Relaxed point defects in Y6Cu2Ag (P-62m)

Each is one defect in a periodic cell, named by the atoms that it adds and removes. Nearby atoms may have rearranged, and its site needn't be the most stable one. Unless it was free, the lattice is the bulk crystal's, which may come from another functional.

One Cu vacancy (Ag6Cu11Y36), relaxed in r2SCAN+rVV10:
53
Lattice="0 0 9.9143 10.964 6.3301 0 -10.964 6.3301 0" pbc="T T T"
Y -0.734 2.067 0
Cu 3.684 2.343 0
Cu -7.309 4.22 0
Cu 7.309 4.22 0
Y -4.593 4.435 0
Y 2.232 4.661 0
Y -1.498 5.932 0
Y 5.548 6.325 0
Y -8.854 6.465 0
Y -4.597 7.972 0
Y 2.483 8.09 0
Cu -0.217 8.349 0
Cu 7.497 8.298 0
Y -0.951 11.023 0
Y 5.117 3.729 2.427
Y 7.981 6.364 2.427
Y -2.133 8.897 2.427
Ag 0.01 0.087 2.458
Y -6.554 6.284 2.477
Ag -3.585 6.278 2.458
Ag 3.575 6.295 2.458
Y 5.064 8.864 2.477
Y 1.489 10.173 2.477
Y 1.578 2.595 2.586
Y -2.196 3.666 2.586
Y 0.618 6.399 2.586
Y -0.93 1.697 4.957
Cu 3.7 2.201 4.957
Cu -7.309 4.22 4.957
Cu 0 4.22 4.957
Cu 7.309 4.22 4.957
Y -4.663 4.508 4.957
Y 2.65 4.676 4.957
Y -1.72 6.287 4.957
Y 5.626 6.316 4.957
Y -8.882 6.368 4.957
Y -4.628 8.044 4.957
Y 2.581 8.114 4.957
Cu -0.101 8.434 4.957
Cu 7.365 8.356 4.957
Y -0.998 10.96 4.957
Y 1.578 2.595 7.328
Y -2.196 3.666 7.328
Y 0.618 6.399 7.328
Y -6.554 6.284 7.437
Y 5.064 8.864 7.437
Y 1.489 10.173 7.437
Ag 0.01 0.087 7.456
Y 5.117 3.729 7.487
Ag -3.585 6.278 7.456
Ag 3.575 6.295 7.456
Y 7.981 6.364 7.487
Y -2.133 8.897 7.487
